Relaxed structures from a DFT study of the reaction N-H* + CoCp2 → N-Co(C5H5)* + CpH (first ligand exchange) on β-Si3N4(0001) with 6.0 NH2 and 6.0 NH per nm²

They can include metastable forms and reference structures, such as a clean host or a free molecule. Learned potentials proposed many of the starting structures, and made any amorphous part.

A slab (C5CoH49N69Si45, net moment 1 μB), relaxed in r2SCAN+rVV10 with the first 60 atoms held:
169
Lattice="13.1581 0 0 -6.5791 11.3953 0 0 0 27.5" pbc="T T F"
H 10.907 0.976 6
H 6.859 1.361 6
H 1.971 1.461 6
H 4.328 4.775 6
H 0.28 5.159 6
H 8.55 5.26 6
H -2.251 8.573 6
H 6.859 8.958 6
H 1.971 9.058 6
H 4.546 1.866 6.36
H -0.657 2.727 6.36
H 9.269 3.005 6.359
H -2.033 5.664 6.36
H 5.922 6.525 6.36
H 2.689 6.803 6.359
H 4.546 9.463 6.36
H -0.657 10.323 6.36
H -3.89 10.602 6.359
N 8.772 0 7.197
Si 10.487 0.212 7.197
Si 7.731 1.379 7.197
Si 1.52 2.207 7.197
N -0.203 2.392 7.197
N 4.609 2.426 7.197
N 8.752 2.779 7.197
N 2.193 3.798 7.197
Si 3.908 4.011 7.197
Si 1.152 5.177 7.197
Si 8.099 6.006 7.197
N -1.97 6.225 7.197
N 6.376 6.191 7.197
N 2.173 6.577 7.197
N -4.386 7.597 7.197
Si -2.672 7.809 7.197
Si 7.731 8.975 7.197
Si 1.52 9.804 7.197
N -0.203 9.989 7.197
N 4.609 10.023 7.197
N -4.406 10.375 7.197
N 4.386 0 8.649
N 10.985 1.02 8.649
N 1.97 1.372 8.649
N 6.783 1.406 8.649
Si 5.059 1.591 8.649
Si -1.152 2.42 8.649
Si 9.251 3.586 8.649
N -2.193 3.799 8.649
N 4.406 4.818 8.649
N 0.203 5.205 8.649
N 8.549 5.171 8.649
Si -1.52 5.389 8.649
Si 5.427 6.218 8.649
Si 2.672 7.384 8.649
N 4.386 7.597 8.649
N -2.173 8.617 8.649
N 1.97 8.969 8.649
N 6.782 9.003 8.649
Si 5.059 9.188 8.649
Si -1.152 10.017 8.649
Si -3.908 11.183 8.649
Si 10.496 0.2 10.105
Si 7.738 1.393 10.108
Si 1.505 2.207 10.101
N -0.222 2.385 10.093
N 4.63 2.415 10.097
N 8.758 2.793 10.094
N 2.194 3.797 10.13
Si 3.917 3.999 10.103
Si 1.16 5.189 10.102
Si 8.084 6.004 10.103
N -1.964 6.212 10.093
N 6.361 6.192 10.094
N 2.182 6.591 10.094
N 8.771 7.595 10.132
Si -2.667 7.797 10.101
Si 7.738 8.987 10.103
Si 1.504 9.808 10.096
N -0.219 9.992 10.091
N 4.62 10.012 10.094
N -4.398 10.389 10.095
N 8.773 0.003 10.158
N 1.96 8.982 11.537
Si -1.166 10.005 11.549
N 4.387 0.001 11.648
N 10.979 1.002 11.564
N 1.955 1.377 11.554
N 6.808 1.404 11.573
Si 5.081 1.586 11.56
Si -1.166 2.411 11.553
Si 9.246 3.598 11.557
N -2.195 3.8 11.645
N 4.41 4.81 11.553
N 0.216 5.222 11.554
N 8.527 5.17 11.56
Si -1.503 5.387 11.555
Si 5.417 6.212 11.556
Si 2.67 7.405 11.553
N 4.388 7.603 11.648
N -2.17 8.6 11.554
N 6.796 9.021 11.559
Si 5.077 9.189 11.557
Si -3.911 11.2 11.557
N -0.141 2.452 12.916
N 4.542 2.463 12.92
N 8.774 2.696 12.933
N 6.423 6.223 12.937
N -2.017 6.252 12.935
N 2.164 6.539 12.932
N -0.152 10.014 12.921
N 4.556 10.052 12.937
N -4.402 10.323 12.939
Si 10.501 0.237 13.048
Si 1.548 2.223 13.012
Si 3.895 4.041 13.017
Si 1.143 5.175 13.02
Si 8.117 6.008 13.022
Si -2.679 7.825 13.02
Si 7.724 8.962 13.024
Si 1.528 9.745 13.026
Si 7.711 1.367 13.059
N 2.194 3.814 13.185
N -4.384 7.598 13.188
N 2.195 11.369 13.391
H 4.144 1.832 13.614
H 9.535 2.66 13.612
H -0.477 3.139 13.591
H -2.426 5.619 13.622
H 2.887 6.547 13.648
H 6.08 6.895 13.622
H 4.13 9.419 13.616
H -3.647 10.284 13.623
H -0.499 10.662 13.627
N 11 1.205 14.377
N 2.092 1.386 14.422
N 6.655 1.367 14.403
H 11.985 1.427 14.418
N 4.346 4.926 14.43
N 0.143 5.1 14.428
N 8.675 5.165 14.423
N -2.232 8.725 14.428
N 6.721 8.892 14.429
N 2.122 9.03 14.435
H 5.995 2.123 14.498
H 8.365 4.212 14.55
H 1.777 0.435 14.552
H 5.326 5.124 14.572
H -0.514 5.852 14.574
H -1.251 8.912 14.578
H 6.042 9.628 14.566
H 1.834 8.126 14.776
H 10.648 0.876 15.264
H 7.053 1.061 15.277
H 2.027 1.918 15.278
H 3.902 4.613 15.282
H 0.638 4.871 15.279
H 8.616 5.691 15.284
H -2.682 8.418 15.279
H 7.208 8.672 15.286
Co 2.215 10.523 15.477
H 8.91 1.685 16.859
C 8.857 0.615 17.008
H 11.018 0.032 17.146
H 6.65 0.23 17.126
C 3.399 11.139 17.144
C 1.082 11.248 17.134
C 1.463 9.888 17.246
H 3.487 8.918 17.322
H 0.792 9.044 17.31
C 2.898 9.821 17.259

A slab (C5CoH49N69Si45, net moment 1 μB), relaxed in r2SCAN+rVV10 with the first 60 atoms held:
169
Lattice="13.1581 0 0 -6.5791 11.3953 0 0 0 27.5" pbc="T T F"
H 10.907 0.976 6
H 6.859 1.361 6
H 1.971 1.461 6
H 4.328 4.775 6
H 0.28 5.159 6
H 8.55 5.26 6
H -2.251 8.573 6
H 6.859 8.958 6
H 1.971 9.058 6
H 4.546 1.866 6.36
H -0.657 2.727 6.36
H 9.269 3.005 6.359
H -2.033 5.664 6.36
H 5.922 6.525 6.36
H 2.689 6.803 6.359
H 4.546 9.463 6.36
H -0.657 10.323 6.36
H -3.89 10.602 6.359
N 8.772 0 7.197
Si 10.487 0.212 7.197
Si 7.731 1.379 7.197
Si 1.52 2.207 7.197
N -0.203 2.392 7.197
N 4.609 2.426 7.197
N 8.752 2.779 7.197
N 2.193 3.798 7.197
Si 3.908 4.011 7.197
Si 1.152 5.177 7.197
Si 8.099 6.006 7.197
N -1.97 6.225 7.197
N 6.376 6.191 7.197
N 2.173 6.577 7.197
N -4.386 7.597 7.197
Si -2.672 7.809 7.197
Si 7.731 8.975 7.197
Si 1.52 9.804 7.197
N -0.203 9.989 7.197
N 4.609 10.023 7.197
N -4.406 10.375 7.197
N 4.386 0 8.649
N 10.985 1.02 8.649
N 1.97 1.372 8.649
N 6.783 1.406 8.649
Si 5.059 1.591 8.649
Si -1.152 2.42 8.649
Si 9.251 3.586 8.649
N -2.193 3.799 8.649
N 4.406 4.818 8.649
N 0.203 5.205 8.649
N 8.549 5.171 8.649
Si -1.52 5.389 8.649
Si 5.427 6.218 8.649
Si 2.672 7.384 8.649
N 4.386 7.597 8.649
N -2.173 8.617 8.649
N 1.97 8.969 8.649
N 6.782 9.003 8.649
Si 5.059 9.188 8.649
Si -1.152 10.017 8.649
Si -3.908 11.183 8.649
Si 10.496 0.2 10.105
Si 7.738 1.393 10.107
Si 1.505 2.207 10.101
N -0.222 2.386 10.093
N 4.629 2.415 10.096
N 8.758 2.794 10.095
N 2.194 3.798 10.131
Si 3.916 3.999 10.103
Si 1.16 5.19 10.102
Si 8.084 6.004 10.104
N -1.964 6.211 10.093
N 6.361 6.192 10.094
N 2.181 6.592 10.095
N 8.771 7.595 10.134
Si -2.667 7.796 10.101
Si 7.738 8.987 10.103
Si 1.504 9.808 10.097
N -0.219 9.991 10.09
N 4.62 10.012 10.093
N -4.398 10.389 10.095
N 8.773 0.003 10.158
N 1.961 8.984 11.539
Si -1.165 10.005 11.549
N 4.388 0.001 11.648
N 10.979 1.002 11.564
N 1.955 1.378 11.554
N 6.808 1.406 11.57
Si 5.081 1.586 11.56
Si -1.167 2.412 11.554
Si 9.244 3.598 11.559
N 10.962 3.8 11.647
N 4.41 4.809 11.553
N 0.215 5.223 11.555
N 8.526 5.17 11.56
Si -1.504 5.387 11.555
Si 5.417 6.212 11.555
Si 2.669 7.406 11.554
N 4.387 7.601 11.646
N -2.169 8.6 11.554
N 6.796 9.021 11.558
Si 5.076 9.186 11.555
Si -3.911 11.2 11.556
N -0.142 2.451 12.916
N 4.54 2.462 12.92
N 8.769 2.699 12.937
N 6.422 6.224 12.937
N -2.018 6.252 12.936
N 2.162 6.542 12.935
N -0.151 10.015 12.92
N 4.553 10.048 12.933
N -4.402 10.323 12.939
Si 10.503 0.234 13.046
Si 1.547 2.224 13.011
Si 3.895 4.041 13.017
Si 1.142 5.176 13.021
Si 8.116 6.009 13.022
Si -2.679 7.825 13.02
Si 7.723 8.962 13.023
Si 1.53 9.752 13.027
Si 7.708 1.366 13.058
N 2.193 3.815 13.185
N -4.385 7.599 13.189
N 2.198 11.375 13.389
H 4.136 1.83 13.61
H 9.529 2.663 13.618
H -0.481 3.132 13.595
H -2.428 5.619 13.622
H 2.887 6.547 13.649
H 6.079 6.897 13.621
H 4.129 9.416 13.614
H -3.647 10.282 13.622
H -0.497 10.668 13.622
N 11.018 1.181 14.382
N 6.644 1.338 14.395
N 2.092 1.386 14.421
H 12.005 1.394 14.419
N 4.346 4.927 14.429
N 0.142 5.1 14.429
N 8.675 5.168 14.424
N -2.23 8.726 14.427
N 6.719 8.894 14.428
N 2.121 9.046 14.443
H 1.781 0.434 14.548
H 5.976 2.086 14.503
H 8.365 4.216 14.556
H 5.326 5.127 14.566
H -0.516 5.853 14.574
H -1.248 8.914 14.572
H 6.04 9.63 14.563
H 1.837 8.139 14.78
H 10.665 0.842 15.266
H 7.037 1.01 15.263
H 2.023 1.916 15.279
H 3.91 4.607 15.282
H 0.637 4.873 15.28
H 8.621 5.697 15.284
H -2.675 8.413 15.279
H 7.207 8.676 15.285
Co 2.212 10.53 15.499
C 9.535 0.332 17.148
C 8.104 0.365 17.149
H 10.172 1.204 17.135
H 7.504 1.263 17.144
H 0.016 10.126 17.244
C 1.05 10.436 17.23
C 3.374 10.384 17.244
H 2.175 8.494 17.288
C 2.196 9.573 17.254
H 4.393 10.027 17.262

A slab (C5CoH49N69Si45, net moment 3 μB), relaxed in r2SCAN+rVV10 with the first 60 atoms held:
169
Lattice="13.1581 0 0 -6.5791 11.3953 0 0 0 27.5" pbc="T T F"
H 10.907 0.976 6
H 6.859 1.361 6
H 1.971 1.461 6
H 4.328 4.775 6
H 0.28 5.159 6
H 8.55 5.26 6
H -2.251 8.573 6
H 6.859 8.958 6
H 1.971 9.058 6
H 4.546 1.866 6.36
H -0.657 2.727 6.36
H 9.268 3.005 6.359
H -2.033 5.664 6.36
H 5.922 6.525 6.36
H 2.69 6.803 6.359
H 4.546 9.463 6.36
H -0.657 10.323 6.36
H -3.89 10.602 6.359
N 8.772 0 7.197
Si 10.487 0.212 7.197
Si 7.731 1.378 7.197
Si 1.52 2.207 7.197
N -0.203 2.392 7.197
N 4.609 2.426 7.197
N 8.752 2.779 7.197
N 2.193 3.798 7.197
Si 3.908 4.011 7.197
Si 1.152 5.177 7.197
Si 8.099 6.006 7.197
N -1.97 6.225 7.197
N 6.376 6.19 7.197
N 2.173 6.577 7.197
N -4.386 7.597 7.197
Si -2.672 7.809 7.197
Si 7.731 8.975 7.197
Si 1.52 9.804 7.197
N -0.203 9.989 7.197
N 4.609 10.023 7.197
N -4.406 10.375 7.197
N 4.386 0 8.649
N 10.985 1.02 8.649
N 1.97 1.372 8.649
N 6.782 1.406 8.649
Si 5.059 1.591 8.649
Si -1.152 2.42 8.649
Si 9.251 3.586 8.649
N -2.193 3.798 8.649
N 4.406 4.818 8.649
N 0.203 5.205 8.649
N 8.549 5.171 8.649
Si -1.52 5.39 8.649
Si 5.427 6.218 8.649
Si 2.672 7.384 8.649
N 4.386 7.597 8.649
N -2.173 8.617 8.649
N 1.97 8.969 8.649
N 6.782 9.003 8.649
Si 5.059 9.188 8.649
Si -1.152 10.017 8.649
Si -3.908 11.183 8.649
N 8.771 0.001 10.125
Si 10.494 0.203 10.105
Si 7.739 1.392 10.102
Si 1.505 2.206 10.103
N -0.217 2.395 10.094
N 4.616 2.41 10.097
N 8.757 2.796 10.096
N 2.193 3.797 10.132
Si 3.914 3.996 10.102
Si 1.159 5.186 10.101
Si 8.087 6.007 10.103
N -1.961 6.215 10.095
N 6.361 6.191 10.096
N 2.186 6.585 10.092
N -4.385 7.599 10.133
Si -2.664 7.8 10.103
Si 7.735 8.987 10.098
Si 1.508 9.807 10.093
N -0.219 9.985 10.097
N 4.614 10.009 10.095
N -4.398 10.388 10.097
N 10.974 1.024 11.549
N 1.962 8.968 11.538
N 6.788 9.006 11.548
N 1.956 1.374 11.557
N 6.797 1.419 11.557
Si 5.079 1.584 11.559
Si -1.167 2.412 11.554
Si 9.248 3.602 11.559
N -2.192 3.805 11.65
N 4.411 4.8 11.555
N 0.215 5.223 11.555
N 8.533 5.178 11.558
Si -1.505 5.39 11.557
Si 5.417 6.205 11.556
Si 2.673 7.393 11.55
N -2.169 8.6 11.563
Si 5.062 9.211 11.583
Si -1.154 10 11.565
Si -3.909 11.197 11.558
N 4.39 7.597 11.675
N -2.188 11.389 11.661
N -0.155 2.423 12.933
N 4.57 2.451 12.94
N 8.75 2.738 12.947
N 6.427 6.206 12.937
N -2.019 6.254 12.941
N 2.182 6.513 12.935
N -0.135 10.002 12.947
N -4.413 10.319 12.942
Si 10.503 0.21 13.019
Si 7.73 1.37 13.02
Si 1.538 2.209 13.02
Si 3.9 4.019 13.017
Si 1.141 5.156 13.018
Si 8.121 5.998 13.027
Si -2.684 7.825 13.026
Si 7.724 8.951 12.989
Si 1.57 9.83 12.979
N 4.559 10.047 12.957
N 8.783 0.013 13.165
N 2.195 3.798 13.181
N 8.764 7.594 13.193
H 4.16 1.821 13.628
H 9.517 2.664 13.617
H -0.5 3.09 13.622
H -2.423 5.618 13.626
H 2.955 6.424 13.597
H -3.649 10.255 13.616
H -0.459 10.702 13.616
H 6.026 6.782 13.67
N 10.914 1.138 14.426
N 6.733 1.272 14.428
N 2.106 1.384 14.427
N 4.341 4.923 14.423
N 0.145 5.095 14.427
N 8.677 5.18 14.438
H 1.806 7.974 14.374
N -2.254 8.737 14.427
N 2.145 8.933 14.376
N 6.683 8.986 14.412
Co 4.262 8.927 14.493
H 1.827 0.424 14.563
H 11.891 1.358 14.554
H 6.069 2.015 14.591
H 8.4 4.221 14.582
H 5.324 5.054 14.61
H -0.516 5.846 14.564
H -1.279 8.959 14.563
H 6.425 9.946 14.623
H 7.151 8.605 15.229
H 10.524 0.744 15.274
H 7.234 1.033 15.273
H 2.055 1.914 15.285
H 3.843 4.668 15.265
H 0.641 4.885 15.283
H 8.666 5.713 15.295
H -2.687 8.43 15.287
H 1.909 9.357 15.272
H 5.346 7.273 16.266
C 4.514 7.937 16.465
C 4.595 9.359 16.676
H 5.495 9.958 16.657
H 2.863 6.508 16.891
C 3.238 7.522 16.92
C 3.367 9.772 17.236
C 2.543 8.642 17.391
H 3.115 10.787 17.515
H 1.531 8.644 17.774

A slab (C5CoH49N69Si45, net moment 3 μB), relaxed in r2SCAN+rVV10 with the first 60 atoms held:
169
Lattice="13.1581 0 0 -6.5791 11.3953 0 0 0 27.5" pbc="T T F"
H 10.907 0.976 6
H 6.859 1.361 6
H 1.971 1.461 6
H 4.328 4.775 6
H 0.28 5.159 6
H 8.55 5.26 6
H -2.251 8.573 6
H 6.859 8.958 6
H 1.971 9.058 6
H 4.546 1.866 6.36
H -0.657 2.727 6.36
H 9.268 3.005 6.359
H -2.033 5.664 6.36
H 5.922 6.525 6.36
H 2.69 6.803 6.359
H 4.546 9.463 6.36
H -0.657 10.323 6.36
H -3.89 10.602 6.359
N 8.772 0 7.197
Si 10.487 0.212 7.197
Si 7.731 1.378 7.197
Si 1.52 2.207 7.197
N -0.203 2.392 7.197
N 4.609 2.426 7.197
N 8.752 2.779 7.197
N 2.193 3.798 7.197
Si 3.908 4.011 7.197
Si 1.152 5.177 7.197
Si 8.099 6.006 7.197
N -1.97 6.225 7.197
N 6.376 6.19 7.197
N 2.173 6.577 7.197
N -4.386 7.597 7.197
Si -2.672 7.809 7.197
Si 7.731 8.975 7.197
Si 1.52 9.804 7.197
N -0.203 9.989 7.197
N 4.609 10.023 7.197
N -4.406 10.375 7.197
N 4.386 0 8.649
N 10.985 1.02 8.649
N 1.97 1.372 8.649
N 6.782 1.406 8.649
Si 5.059 1.591 8.649
Si -1.152 2.42 8.649
Si 9.251 3.586 8.649
N -2.193 3.798 8.649
N 4.406 4.818 8.649
N 0.203 5.205 8.649
N 8.549 5.171 8.649
Si -1.52 5.39 8.649
Si 5.427 6.218 8.649
Si 2.672 7.384 8.649
N 4.386 7.597 8.649
N -2.173 8.617 8.649
N 1.97 8.969 8.649
N 6.782 9.003 8.649
Si 5.059 9.188 8.649
Si -1.152 10.017 8.649
Si -3.908 11.183 8.649
N 8.772 0.001 10.131
Si 10.493 0.201 10.103
Si 7.738 1.391 10.102
Si 1.505 2.208 10.102
N -0.219 2.39 10.095
N 4.618 2.414 10.095
N 8.76 2.792 10.095
N 2.194 3.798 10.143
Si 3.915 3.999 10.105
Si 1.16 5.189 10.101
Si 8.084 6.005 10.103
N -1.963 6.211 10.095
N 6.358 6.186 10.096
N 2.182 6.59 10.093
N -4.387 7.597 10.131
Si -2.665 7.796 10.102
Si 7.738 8.987 10.102
Si 1.506 9.806 10.102
N -0.219 9.989 10.095
N 4.618 10.01 10.095
N -4.4 10.391 10.094
N 0.217 5.212 11.549
N 4.386 0 11.648
N 10.991 1.001 11.558
N 1.953 1.379 11.557
N 6.794 1.42 11.558
Si 5.075 1.587 11.556
Si -1.164 2.408 11.556
Si 9.247 3.6 11.557
N 4.405 4.8 11.564
N 8.532 5.173 11.556
Si -1.502 5.384 11.556
Si 5.415 6.207 11.558
Si 2.668 7.402 11.552
N 4.387 7.597 11.647
N -2.168 8.598 11.556
N 1.954 8.975 11.555
N 6.795 9.015 11.556
Si 5.075 9.184 11.556
Si -1.163 10.004 11.556
Si -3.911 11.198 11.556
N -2.193 3.797 11.65
N -0.155 2.421 12.937
N 4.55 2.451 12.935
N 8.754 2.722 12.938
N -2.013 6.25 12.936
N 6.426 6.223 12.935
N 2.173 6.522 12.925
N -0.157 10.015 12.937
N 4.563 10.048 12.939
N -4.401 10.313 12.932
Si 10.477 0.226 13.022
Si 7.723 1.36 13.02
Si 1.537 2.2 13.024
Si 3.901 4.029 13.033
Si 1.116 5.184 13.033
Si 8.12 6.005 13.02
Si -2.678 7.821 13.02
Si 7.725 8.954 13.017
Si 1.537 9.802 13.021
N -4.383 7.594 13.184
N 2.193 11.392 13.187
N 2.185 3.801 13.255
H 4.141 1.811 13.615
H 9.509 2.682 13.622
H -0.503 3.084 13.628
H -2.404 5.619 13.634
H 2.906 6.502 13.632
H 6.088 6.902 13.616
H 4.148 9.414 13.621
H -3.642 10.267 13.612
H -0.501 10.683 13.625
N 10.918 1.127 14.43
N 2.101 1.334 14.405
N 6.719 1.296 14.426
N 4.373 4.926 14.428
N 8.674 5.172 14.429
N -2.241 8.724 14.428
N 6.726 8.889 14.426
N 2.092 8.967 14.43
H 1.785 0.382 14.524
N 0.23 5.118 14.485
H 5.354 5.147 14.526
H 11.898 1.327 14.574
H 6.058 2.048 14.557
H 8.358 4.222 14.565
H 1.759 8.025 14.58
H -1.259 8.911 14.571
H 6.057 9.634 14.561
H -0.496 5.798 14.663
H 10.475 0.815 15.283
H 7.212 1.084 15.283
H 2.128 1.841 15.277
H 3.97 4.607 15.298
H 8.617 5.708 15.283
H -2.678 8.397 15.279
H 7.219 8.673 15.281
H 2.044 9.511 15.28
Co 1.266 4.262 15.74
H 3.374 2.83 17.055
C 2.492 3.417 17.269
H 0.86 1.884 17.374
H 3.289 5.504 17.447
C 1.169 2.915 17.463
C 2.452 4.823 17.503
C 0.337 4.001 17.834
C 1.125 5.171 17.86
H -0.726 3.946 18.012
H 0.769 6.17 18.06
